Relaxed structures from a DFT study of H2Se adsorbed on fluorinated monoclinic HfO2(-111), with 18.3 F per nm²

They can include metastable forms and reference structures, such as a clean host or a free molecule. Learned potentials proposed many of the starting structures, and made any amorphous part.

A slab (F48H2Hf36O48Se), relaxed in r2SCAN+rVV10 with the first 48 atoms held:
135
Lattice="11.8704 0 0 -4.9449 11.0328 0 0 0 28" pbc="T T F"
F 9.338 1.95 5.002
F 3.736 5.632 5
F -1.868 9.308 5
F 6.496 1.331 5.55
F 0.893 5.012 5.549
F 7.156 8.689 5.55
F 2.478 2.905 5.79
F 8.741 6.584 5.793
F 3.136 10.257 5.793
F -0.059 2.375 5.91
F 6.208 6.051 5.912
F 0.603 9.726 5.913
F 7.902 3.656 6.112
F 2.297 7.333 6.113
F -3.308 11.009 6.113
F 10.588 0.273 6.436
F 4.982 3.952 6.436
F -0.624 7.63 6.437
O 4.238 0.622 6.831
Hf 9.644 2.478 6.787
O -1.368 4.301 6.831
Hf 4.039 6.155 6.787
O 4.898 7.978 6.832
Hf -1.566 9.832 6.787
Hf 6.326 0.195 7.047
Hf 0.721 3.875 7.045
Hf 6.986 7.552 7.046
Hf 3.796 2.488 7.232
Hf -1.809 6.166 7.234
Hf 4.457 9.844 7.234
F 8.348 0.873 7.5
F 2.743 4.551 7.499
F -2.862 8.229 7.502
Hf 0.484 0.349 7.714
Hf 6.749 4.027 7.713
Hf 1.143 7.705 7.713
F 1.806 2.053 7.871
O 5.873 2.157 7.941
F 8.072 5.729 7.873
O 0.267 5.835 7.941
F 2.467 9.407 7.875
O 6.533 9.512 7.942
O -0.677 2.062 8.205
O 5.588 5.74 8.205
O -0.017 9.419 8.206
O 8.494 3.226 8.455
O 2.889 6.904 8.455
O -2.716 10.583 8.455
O 3.812 2.912 9.184
O -1.793 6.587 9.174
O 4.474 10.274 9.166
O 6.598 0.206 9.485
O 1.007 3.887 9.505
O 7.264 7.556 9.48
O 0.212 0.255 9.817
O 6.473 3.929 9.82
O 0.876 7.603 9.817
Hf 5.498 1.979 10.116
Hf -0.116 5.659 10.111
Hf 6.169 9.325 10.085
O 4.864 7.777 10.25
O 4.212 0.418 10.284
Hf -0.285 2.324 10.304
O -1.4 4.1 10.263
Hf 5.977 5.993 10.295
Hf 0.367 9.667 10.288
O 9.643 1.686 10.549
Hf 8.531 3.469 10.514
O 4.024 5.362 10.542
Hf 2.932 7.153 10.494
O -1.582 9.04 10.511
Hf -2.684 10.819 10.508
Hf 8.351 0.13 10.707
Hf 2.762 3.789 10.741
Hf -2.848 7.483 10.729
O 1.768 1.847 10.994
O 8.03 5.527 10.98
O 2.419 9.205 10.984
O 7.254 1.904 11.334
O -3.973 9.253 11.333
O 1.642 5.581 11.365
O 5.086 10.202 11.627
O 4.425 2.842 11.694
O -1.152 6.56 11.656
O 6.012 6.287 12.335
O 0.383 9.867 12.347
O -0.222 2.641 12.352
O 8.887 3.716 12.618
O 3.272 7.385 12.597
O -2.336 11.024 12.586
O 3.033 10.966 12.841
F 0.135 0.088 12.911
O 2.387 3.605 12.915
F 6.422 3.758 12.924
O -3.248 7.308 12.86
Hf 1.489 1.745 13.078
Hf 7.741 5.451 13.063
F 0.815 7.378 13.15
Hf 2.138 9.117 13.08
F 5.561 1.187 13.324
F 6.149 8.596 13.316
F -0.118 5.01 13.429
Hf 2.025 5.602 13.592
Hf 5.088 10.644 13.563
Hf 7.588 1.913 13.729
Hf 4.493 3.278 13.684
Hf -1.225 6.987 13.665
Hf -3.692 9.304 13.723
O 9.682 1.5 13.874
O 4.063 5.178 13.858
Hf 4.868 7.019 14.048
O -1.639 8.889 13.952
Hf -0.745 10.668 14.015
Hf -1.385 3.349 14.061
F 3.311 1.693 14.246
F -2.422 5.473 14.38
F 3.911 9.157 14.364
F 0.389 2.184 14.701
F 6.586 5.798 14.682
F 1.021 9.562 14.691
F 2.76 7.039 14.893
F -2.97 10.816 14.885
F 5.996 2.803 14.982
F 8.427 3.322 14.952
F 6.404 10.255 15.01
F 7.53 0.724 15.221
F 1.601 4.731 15.224
F 8.011 8.152 15.223
F -0.294 6.817 15.326
F 4.465 0.138 15.832
F 5.184 7.484 15.847
F -1.069 3.815 15.861
H 2.398 2.969 16.716
Se 3.745 3.538 16.666
H 4.36 2.244 16.985

A slab (F48H2Hf36O48Se), relaxed in r2SCAN+rVV10 with the first 48 atoms held:
135
Lattice="11.8704 0 0 -4.9449 11.0328 0 0 0 28" pbc="T T F"
F 9.338 1.95 5.002
F 3.736 5.632 5
F -1.868 9.308 5
F 6.496 1.331 5.55
F 0.893 5.012 5.549
F 7.156 8.689 5.55
F 2.478 2.905 5.79
F 8.741 6.584 5.793
F 3.136 10.257 5.793
F -0.059 2.375 5.91
F 6.208 6.051 5.912
F 0.603 9.726 5.913
F 7.902 3.656 6.112
F 2.297 7.333 6.113
F -3.308 11.009 6.113
F 10.588 0.273 6.436
F 4.982 3.952 6.436
F -0.624 7.63 6.437
O 4.238 0.622 6.831
Hf 9.644 2.478 6.787
O -1.368 4.301 6.831
Hf 4.039 6.155 6.787
O 4.898 7.978 6.832
Hf -1.566 9.832 6.787
Hf 6.326 0.195 7.047
Hf 0.721 3.875 7.045
Hf 6.986 7.552 7.046
Hf 3.796 2.488 7.232
Hf -1.809 6.166 7.234
Hf 4.457 9.844 7.234
F 8.348 0.873 7.5
F 2.743 4.551 7.499
F -2.862 8.229 7.502
Hf 0.484 0.349 7.714
Hf 6.749 4.027 7.713
Hf 1.143 7.705 7.713
F 1.806 2.053 7.871
O 5.873 2.157 7.941
F 8.072 5.729 7.873
O 0.267 5.835 7.941
F 2.467 9.407 7.875
O 6.533 9.512 7.942
O -0.677 2.062 8.205
O 5.588 5.74 8.205
O -0.017 9.419 8.206
O 8.494 3.226 8.455
O 2.889 6.904 8.455
O -2.716 10.583 8.455
O 3.812 2.91 9.172
O -1.792 6.596 9.166
O 4.473 10.268 9.185
O 6.612 0.21 9.505
O 0.999 3.879 9.479
O 7.258 7.561 9.485
O 0.208 0.251 9.82
O 6.482 3.925 9.817
O 0.872 7.61 9.816
Hf 5.489 1.982 10.11
Hf -0.096 5.648 10.085
Hf 6.158 9.334 10.117
O -1.401 4.1 10.249
O 4.205 0.423 10.264
Hf -0.288 2.316 10.295
Hf 5.972 5.989 10.287
O 4.872 7.774 10.282
Hf 0.375 9.679 10.305
O 9.63 1.684 10.542
Hf 8.538 3.475 10.494
O 4.024 5.363 10.511
Hf 2.921 7.142 10.508
O -1.568 9.041 10.549
Hf -2.679 10.825 10.514
Hf 8.367 0.111 10.741
Hf 2.757 3.805 10.728
Hf -2.86 7.485 10.707
O 1.766 1.85 10.979
O 8.025 5.528 10.984
O 2.428 9.202 10.993
O 1.633 5.576 11.333
O -3.956 9.258 11.334
O 7.247 1.904 11.365
O -1.179 6.524 11.627
O 4.453 2.882 11.655
O 5.085 10.196 11.694
O -0.252 2.611 12.335
O 5.988 6.189 12.346
O 0.439 9.997 12.352
O 2.621 0.038 12.618
O 8.877 3.708 12.597
O 3.27 7.348 12.586
O -3.232 7.289 12.841
F 0.156 0.082 12.92
O 2.358 3.63 12.86
F 0.795 7.443 12.91
O 3.048 10.96 12.913
Hf 1.476 1.774 13.063
F 6.421 3.701 13.15
Hf 7.743 5.44 13.08
Hf 2.149 9.101 13.078
F -0.116 4.918 13.317
F 6.221 8.542 13.327
F 5.489 1.332 13.431
Hf 7.63 1.924 13.593
Hf -1.177 6.966 13.564
Hf 4.381 3.31 13.664
Hf 1.913 5.626 13.723
Hf -3.621 9.269 13.728
Hf 5.154 10.634 13.683
O 9.669 1.501 13.854
O -1.527 8.855 13.874
Hf -1.397 3.342 14.048
O 3.966 5.212 13.954
Hf 4.86 6.991 14.016
Hf -0.725 10.704 14.061
F 3.97 9.051 14.249
F 3.184 1.796 14.378
F -2.354 5.479 14.364
F 0.321 2.118 14.682
F 6.627 5.886 14.691
F 1.048 9.539 14.701
F 8.367 3.359 14.895
F 2.634 7.14 14.883
F 0.139 6.578 15.01
F 6.658 10.163 14.98
F -2.781 10.678 14.953
F 7.215 1.046 15.224
F 1.745 4.475 15.223
F 8.19 8.082 15.221
F 5.314 3.138 15.325
F -1.081 3.807 15.848
F 5.122 7.49 15.834
F 4.537 0.139 15.86
H 3.071 10.304 16.725
Se 4.411 10.889 16.675
H 5.042 9.6 16.983

A slab (F48H2Hf36O48Se), relaxed in r2SCAN+rVV10 with the first 48 atoms held:
135
Lattice="11.8704 0 0 -4.9449 11.0328 0 0 0 28" pbc="T T F"
F 9.338 1.95 5.002
F 3.736 5.632 5
F -1.868 9.308 5
F 6.496 1.331 5.55
F 0.893 5.012 5.549
F 7.156 8.689 5.55
F 2.478 2.905 5.79
F 8.741 6.584 5.793
F 3.136 10.257 5.793
F -0.059 2.375 5.91
F 6.208 6.051 5.912
F 0.603 9.726 5.913
F 7.902 3.656 6.112
F 2.297 7.333 6.113
F -3.308 11.009 6.113
F 10.588 0.273 6.436
F 4.982 3.952 6.436
F -0.624 7.63 6.437
O 4.238 0.622 6.831
Hf 9.644 2.478 6.787
O -1.368 4.301 6.831
Hf 4.039 6.155 6.787
O 4.898 7.978 6.832
Hf -1.566 9.832 6.787
Hf 6.326 0.195 7.047
Hf 0.721 3.875 7.045
Hf 6.986 7.552 7.046
Hf 3.796 2.488 7.232
Hf -1.809 6.166 7.234
Hf 4.457 9.844 7.234
F 8.348 0.873 7.5
F 2.743 4.551 7.499
F -2.862 8.229 7.502
Hf 0.484 0.349 7.714
Hf 6.749 4.027 7.713
Hf 1.143 7.705 7.713
F 1.806 2.053 7.871
O 5.873 2.157 7.941
F 8.072 5.729 7.873
O 0.267 5.835 7.941
F 2.467 9.407 7.875
O 6.533 9.512 7.942
O -0.677 2.062 8.205
O 5.588 5.74 8.205
O -0.017 9.419 8.206
O 8.494 3.226 8.455
O 2.889 6.904 8.455
O -2.716 10.583 8.455
O 3.813 2.917 9.165
O -1.792 6.588 9.184
O 4.473 10.267 9.174
O 6.603 0.202 9.48
O 0.994 3.884 9.485
O 7.272 7.565 9.504
O 0.216 0.247 9.817
O 6.477 3.932 9.816
O 0.869 7.606 9.82
Hf 5.509 1.971 10.085
Hf -0.106 5.656 10.117
Hf 6.149 9.336 10.109
O 4.205 0.423 10.251
Hf -0.294 2.312 10.289
O -1.393 4.096 10.283
Hf 5.98 6 10.303
O 4.865 7.777 10.26
Hf 0.372 9.671 10.294
O 9.628 1.686 10.513
Hf 8.526 3.466 10.51
O 4.037 5.363 10.547
Hf 2.926 7.147 10.514
O -1.581 9.04 10.54
Hf -2.673 10.831 10.494
Hf 8.361 0.129 10.727
Hf 2.746 3.806 10.707
Hf -2.844 7.467 10.739
O 1.758 1.85 10.984
O 8.033 5.524 10.992
O 2.425 9.206 10.978
O 7.238 1.901 11.334
O 1.65 5.58 11.338
O -3.964 9.259 11.363
O 4.428 2.847 11.628
O -1.177 6.523 11.692
O 5.109 10.235 11.654
O -0.28 2.508 12.348
O 6.042 6.317 12.349
O 0.408 9.965 12.334
O 2.611 0.033 12.598
O 8.878 3.679 12.591
O 3.285 7.397 12.615
O 2.372 3.604 12.841
F 6.402 3.762 12.917
O -3.219 7.282 12.902
F 0.818 7.439 12.922
O 3.017 10.988 12.859
F 0.152 0.022 13.129
Hf 1.472 1.76 13.082
Hf 7.752 5.427 13.081
Hf 2.14 9.129 13.062
F 5.489 1.238 13.321
F -0.055 4.857 13.31
F 6.145 8.681 13.423
Hf 4.427 3.286 13.566
Hf -3.595 9.273 13.591
Hf 7.52 1.947 13.727
Hf 1.977 5.583 13.724
Hf -1.111 6.961 13.678
Hf 5.043 10.665 13.659
O -1.549 8.859 13.841
O 4.072 5.174 13.87
O 9.572 1.531 13.96
Hf -1.409 3.318 14.025
Hf -0.742 10.694 14.036
Hf 4.877 7.022 14.06
F -2.304 5.396 14.268
F 3.254 1.792 14.368
F 3.843 9.156 14.38
F 0.354 2.201 14.694
F 6.637 5.851 14.697
F 0.981 9.474 14.679
F 8.252 3.454 14.89
F 2.814 6.999 14.945
F -2.872 10.706 14.893
F 5.742 2.897 15.014
F 0.388 6.456 14.966
F 7.34 0.795 15.226
F 1.927 4.391 15.215
F 7.881 8.352 15.208
F 6.005 10.476 15.304
F -1.125 3.85 15.826
F 4.476 0.064 15.862
F 5.187 7.499 15.857
Se -1.951 7.194 16.694
H -1.86 8.648 16.856
H -0.591 7.009 17.211

A slab (F48H2Hf36O48Se), relaxed in r2SCAN+rVV10 with the first 48 atoms held:
135
Lattice="11.8704 0 0 -4.9449 11.0328 0 0 0 28" pbc="T T F"
F 9.338 1.95 5.002
F 3.736 5.632 5
F -1.868 9.308 5
F 6.496 1.331 5.55
F 0.893 5.012 5.549
F 7.156 8.689 5.55
F 2.478 2.905 5.79
F 8.741 6.584 5.793
F 3.136 10.257 5.793
F -0.059 2.375 5.91
F 6.208 6.051 5.912
F 0.603 9.726 5.913
F 7.902 3.656 6.112
F 2.297 7.333 6.113
F -3.308 11.009 6.113
F 10.588 0.273 6.436
F 4.982 3.952 6.436
F -0.624 7.63 6.437
O 4.238 0.622 6.831
Hf 9.644 2.478 6.787
O -1.368 4.301 6.831
Hf 4.039 6.155 6.787
O 4.898 7.978 6.832
Hf -1.566 9.832 6.787
Hf 6.326 0.195 7.047
Hf 0.721 3.875 7.045
Hf 6.986 7.552 7.046
Hf 3.796 2.488 7.232
Hf -1.809 6.166 7.234
Hf 4.457 9.844 7.234
F 8.348 0.873 7.5
F 2.743 4.551 7.499
F -2.862 8.229 7.502
Hf 0.484 0.349 7.714
Hf 6.749 4.027 7.713
Hf 1.143 7.705 7.713
F 1.806 2.053 7.871
O 5.873 2.157 7.941
F 8.072 5.729 7.873
O 0.267 5.835 7.941
F 2.467 9.407 7.875
O 6.533 9.512 7.942
O -0.677 2.062 8.205
O 5.588 5.74 8.205
O -0.017 9.419 8.206
O 8.494 3.226 8.455
O 2.889 6.904 8.455
O -2.716 10.583 8.455
O 3.812 2.91 9.183
O -1.793 6.588 9.173
O 4.474 10.273 9.167
O 6.599 0.206 9.486
O 1.007 3.888 9.503
O 7.264 7.557 9.481
O 0.212 0.254 9.817
O 6.474 3.928 9.82
O 0.875 7.603 9.816
Hf 5.499 1.978 10.116
Hf -0.116 5.659 10.109
Hf 6.17 9.326 10.086
O 4.212 0.419 10.284
Hf -0.285 2.323 10.303
O -1.4 4.1 10.261
Hf 5.977 5.993 10.294
O 4.864 7.778 10.251
Hf 0.366 9.667 10.29
O 9.642 1.685 10.548
Hf 8.532 3.469 10.514
O 4.024 5.362 10.54
Hf 2.932 7.154 10.494
O -1.582 9.041 10.513
Hf -2.684 10.821 10.51
Hf 8.351 0.128 10.708
Hf 2.761 3.789 10.737
Hf -2.849 7.484 10.728
O 1.767 1.847 10.992
O 8.03 5.528 10.979
O 2.418 9.205 10.984
O 7.255 1.902 11.337
O -3.972 9.256 11.335
O 1.641 5.581 11.363
O 5.088 10.202 11.629
O 4.428 2.846 11.691
O -1.156 6.557 11.655
O -0.224 2.639 12.349
O 6.013 6.287 12.333
O 0.379 9.863 12.348
O 2.613 0.003 12.591
O 8.89 3.719 12.615
O 3.271 7.387 12.598
O 3.032 10.96 12.841
F 0.137 0.085 12.918
O 2.386 3.605 12.901
F 6.423 3.761 12.921
O -3.249 7.309 12.86
Hf 1.487 1.75 13.081
Hf 7.744 5.451 13.062
F 0.813 7.377 13.132
Hf 2.132 9.116 13.082
F 5.55 1.179 13.309
F 6.149 8.593 13.322
F -0.12 5.004 13.425
Hf 2.012 5.596 13.591
Hf 5.087 10.641 13.567
Hf 7.582 1.906 13.725
Hf 4.493 3.282 13.676
Hf -1.223 6.987 13.66
Hf -3.691 9.302 13.728
O 4.056 5.181 13.84
O 9.677 1.496 13.871
Hf 4.863 7.016 14.037
O -1.638 8.886 13.959
Hf -0.749 10.673 14.025
Hf -1.389 3.344 14.06
F 3.3 1.719 14.269
F -2.422 5.477 14.38
F 3.913 9.147 14.368
F 0.373 2.174 14.697
F 6.586 5.796 14.679
F 1.014 9.556 14.694
F 8.418 3.321 14.945
F 2.736 7.027 14.894
F -2.957 10.807 14.891
F 5.991 2.778 14.966
F 6.403 10.252 15.014
F 7.531 0.714 15.215
F 1.617 4.676 15.208
F 8.001 8.149 15.226
F -0.264 6.799 15.307
F 4.48 0.174 15.826
F -1.079 3.82 15.857
F 5.14 7.424 15.861
Se 3.653 3.516 16.695
H 3.751 4.968 16.867
H 5.011 3.317 17.214
